Relaxed structures: P63/mmc Sr(10-11) on Pm-3m KZnF3(100)

4 cells of Sr(10-11) on 8 of KZnF3(100), with [11-2-3] along [010]; the film is strained by −1.7% and −3.3% in the plane and +1.3% along its normal. The learned potential PET-MAD placed the film on the substrate, for up to three pairs of terminations. DFT then relaxed up to 6 Å on each side of the interface, with the rest of the substrate held and the rest of the film rigid, and the same atoms of each slab alone.

The interface (F120K40Sr32Zn40), relaxed in r2SCAN+rVV10:
232
Lattice="-8.0688 0 0 -4.0344 -16.1376 0 0 0 44.8" pbc="T T F"
Zn -10.094 -14.12 7.022
F -8.075 -14.117 6.956
Zn -6.059 -14.12 7.022
F -4.041 -14.117 6.956
F -10.095 -12.105 6.954
F -6.061 -12.105 6.954
Zn -10.094 -10.085 7.022
F -8.075 -10.083 6.956
Zn -6.059 -10.085 7.022
F -4.041 -10.083 6.956
F -6.061 -8.07 6.954
F -2.027 -8.07 6.954
Zn -6.059 -6.051 7.022
Zn -2.025 -6.051 7.022
F -8.075 -6.049 6.956
F -4.041 -6.049 6.956
F -6.061 -4.036 6.954
F -2.027 -4.036 6.954
F -8.075 -2.014 6.956
Zn -6.059 -2.017 7.022
F -4.041 -2.014 6.956
Zn -2.025 -2.017 7.022
F -6.061 -0.002 6.954
F -2.027 -0.002 6.954
K -8.074 -12.104 8.941
K -4.039 -12.104 8.941
K -8.074 -8.069 8.941
K -4.04 -8.069 8.941
K -8.074 -4.035 8.941
K -4.039 -4.035 8.941
K -4.039 -0.001 8.941
K -0.005 -0.001 8.941
F -10.09 -14.121 9.009
F -6.055 -14.121 9.009
F -10.09 -10.087 9.009
F -6.055 -10.087 9.009
F -6.055 -6.052 9.009
F -2.021 -6.052 9.009
F -6.055 -2.018 9.009
F -2.021 -2.018 9.009
F -10.091 -16.136 11.02
F -6.056 -16.136 11.02
Zn -10.09 -14.119 11.023
F -8.073 -14.121 11.018
Zn -6.055 -14.119 11.023
F -4.038 -14.121 11.018
F -10.091 -12.101 11.02
F -6.056 -12.101 11.02
Zn -10.09 -10.084 11.023
F -8.073 -10.087 11.018
Zn -6.055 -10.084 11.023
F -4.038 -10.087 11.018
F -6.056 -8.067 11.02
F -2.022 -8.067 11.02
F -8.073 -6.052 11.018
Zn -6.055 -6.05 11.023
F -4.038 -6.052 11.018
Zn -2.021 -6.05 11.023
F -6.056 -4.033 11.02
F -2.022 -4.033 11.02
F -8.073 -2.018 11.018
Zn -6.055 -2.016 11.023
F -4.038 -2.018 11.018
Zn -2.021 -2.016 11.023
F -10.086 -14.12 13.034
F -6.052 -14.12 13.034
K -8.069 -12.103 13.034
K -4.034 -12.103 13.034
F -10.086 -10.086 13.034
F -6.052 -10.086 13.034
K -8.069 -8.069 13.034
K -4.034 -8.069 13.034
F -6.052 -6.052 13.034
F -2.017 -6.052 13.034
K -8.069 -4.034 13.034
K -4.034 -4.034 13.034
F -6.052 -2.017 13.034
F -2.017 -2.017 13.034
K -4.034 0 13.034
K 0 0 13.034
Zn -10.086 -14.12 15.051
F -8.069 -14.12 15.051
Zn -6.052 -14.12 15.051
F -4.034 -14.12 15.051
F -10.086 -12.103 15.051
F -6.052 -12.103 15.051
Zn -10.086 -10.086 15.051
F -8.069 -10.086 15.051
Zn -6.052 -10.086 15.051
F -4.034 -10.086 15.051
F -6.052 -8.069 15.051
F -2.017 -8.069 15.051
F -8.069 -6.052 15.051
Zn -6.052 -6.052 15.051
F -4.034 -6.052 15.051
Zn -2.017 -6.052 15.051
F -6.052 -4.034 15.051
F -2.017 -4.034 15.051
F -8.069 -2.017 15.051
Zn -6.052 -2.017 15.051
F -4.034 -2.017 15.051
Zn -2.017 -2.017 15.051
F -6.052 0 15.051
F -2.017 0 15.051
F -10.086 -14.12 17.068
F -6.052 -14.12 17.068
K -8.069 -12.103 17.068
K -4.034 -12.103 17.068
F -10.086 -10.086 17.068
F -6.052 -10.086 17.068
K -8.069 -8.069 17.068
K -4.034 -8.069 17.068
F -6.052 -6.052 17.068
F -2.017 -6.052 17.068
K -8.069 -4.034 17.068
K -4.034 -4.034 17.068
F -6.052 -2.017 17.068
F -2.017 -2.017 17.068
K -4.034 0 17.068
K 0 0 17.068
Zn -10.086 -14.12 19.085
F -8.069 -14.12 19.085
Zn -6.052 -14.12 19.085
F -4.034 -14.12 19.085
F -10.086 -12.103 19.085
F -6.052 -12.103 19.085
Zn -10.086 -10.086 19.085
F -8.069 -10.086 19.085
Zn -6.052 -10.086 19.085
F -4.034 -10.086 19.085
F -6.052 -8.069 19.085
F -2.017 -8.069 19.085
F -8.069 -6.052 19.085
Zn -6.052 -6.052 19.085
F -4.034 -6.052 19.085
Zn -2.017 -6.052 19.085
F -6.052 -4.034 19.085
F -2.017 -4.034 19.085
F -8.069 -2.017 19.085
Zn -6.052 -2.017 19.085
F -4.034 -2.017 19.085
Zn -2.017 -2.017 19.085
F -6.052 0 19.085
F -2.017 0 19.085
K -12.089 -16.135 21.044
K -8.055 -16.135 21.043
K -8.071 -12.103 21.043
K -4.035 -12.103 21.045
K -8.083 -8.071 21.042
K -4.043 -8.07 21.043
K -8.068 -4.032 21.042
K -4.029 -4.032 21.04
F -10.077 -14.119 21.118
F -6.04 -14.119 21.117
F -10.1 -10.085 21.118
F -6.064 -10.088 21.116
F -6.067 -6.053 21.113
F -2.032 -6.049 21.118
F -6.03 -2.016 21.117
F -1.994 -2.014 21.117
F -10.047 -16.135 23.113
F -6.009 -16.132 23.113
Zn -10.066 -14.117 23.143
F -8.049 -14.116 23.109
Zn -6.029 -14.116 23.14
F -4.012 -14.117 23.117
F -10.092 -12.101 23.115
F -6.053 -12.103 23.114
Zn -10.114 -10.085 23.144
F -8.096 -10.088 23.109
Zn -6.077 -10.089 23.138
F -4.059 -10.089 23.115
F -6.086 -8.074 23.109
F -2.053 -8.066 23.11
F -8.099 -6.053 23.11
Zn -6.08 -6.057 23.126
F -4.062 -6.054 23.108
Zn -2.045 -6.047 23.144
F -6.046 -4.035 23.109
F -2.005 -4.028 23.11
F -8.024 -2.011 23.116
Zn -6.008 -2.016 23.139
F -3.99 -2.012 23.108
Zn -1.973 -2.01 23.141
K -12.027 -16.126 24.905
K -8.007 -16.125 24.887
K -8.089 -12.103 24.892
K -4.03 -12.103 24.912
K -8.147 -8.081 24.885
K -4.082 -8.078 24.899
K -8.057 -4.029 24.889
K -4.019 -4.036 24.872
F -10.048 -14.114 25.215
F -6.016 -14.118 25.207
F -10.14 -10.07 25.217
F -6.111 -10.098 25.204
F -6.139 -6.07 25.184
F -2.1 -6.029 25.217
F -5.931 -2.019 25.207
F -1.896 -2.005 25.21
Sr -6.338 -6.136 27.638
Sr -5.994 -14.133 27.721
Sr -6.219 -10.149 27.709
Sr -5.627 -2.034 27.715
Sr -1.658 -1.989 27.728
Sr -9.975 -14.101 27.771
Sr -10.224 -10.034 27.786
Sr -2.327 -5.969 27.772
Sr -4.653 -8.21 30.804
Sr -4.135 -12.338 30.854
Sr -7.623 -0.235 30.877
Sr -7.599 -15.896 31.049
Sr -6.332 -4.191 30.981
Sr -8.153 -11.771 31.124
Sr -8.721 -7.707 31.151
Sr -2.307 -3.763 31.3
Sr -9.987 -14.287 34.129
Sr -2.927 -10.253 34.129
Sr -3.935 -6.218 34.129
Sr -4.944 -2.184 34.129
Sr -5.982 -13.188 34.593
Sr -6.991 -9.154 34.593
Sr -7.999 -5.12 34.593
Sr -0.939 -1.085 34.593
Sr -7.786 -15.866 37.396
Sr -8.794 -11.831 37.396
Sr -9.803 -7.797 37.396
Sr -2.743 -3.763 37.396
Sr -3.813 -14.733 37.843
Sr -4.822 -10.698 37.843
Sr -5.83 -6.664 37.843
Sr -6.839 -2.63 37.843

The strained slab of P63/mmc Sr(10-11) alone (Sr32), relaxed in r2SCAN+rVV10:
32
Lattice="-8.0688 0 0 -4.0344 -16.1376 0 0 0 24" pbc="T T F"
Sr -6.246 -11.158 6.849
Sr -5.234 -15.195 6.852
Sr -7.255 -7.128 6.852
Sr -8.268 -3.094 6.852
Sr -9.328 -14.053 7.29
Sr -10.341 -10.02 7.284
Sr -3.281 -5.984 7.281
Sr -4.294 -1.949 7.287
Sr -4.081 -12.688 10.105
Sr -5.087 -8.653 10.105
Sr -6.093 -4.62 10.106
Sr -7.104 -0.585 10.108
Sr -7.142 -15.623 10.562
Sr -8.15 -11.586 10.561
Sr -9.159 -7.551 10.558
Sr -2.099 -3.518 10.56
Sr -9.979 -14.249 13.436
Sr -2.919 -10.215 13.436
Sr -3.928 -6.18 13.436
Sr -4.936 -2.146 13.436
Sr -5.974 -13.15 13.901
Sr -6.983 -9.116 13.901
Sr -7.992 -5.081 13.901
Sr -0.931 -1.047 13.901
Sr -7.778 -15.828 16.703
Sr -8.787 -11.793 16.703
Sr -9.795 -7.759 16.703
Sr -2.735 -3.724 16.703
Sr -3.805 -14.695 17.151
Sr -4.814 -10.66 17.151
Sr -5.822 -6.626 17.151
Sr -6.831 -2.591 17.151
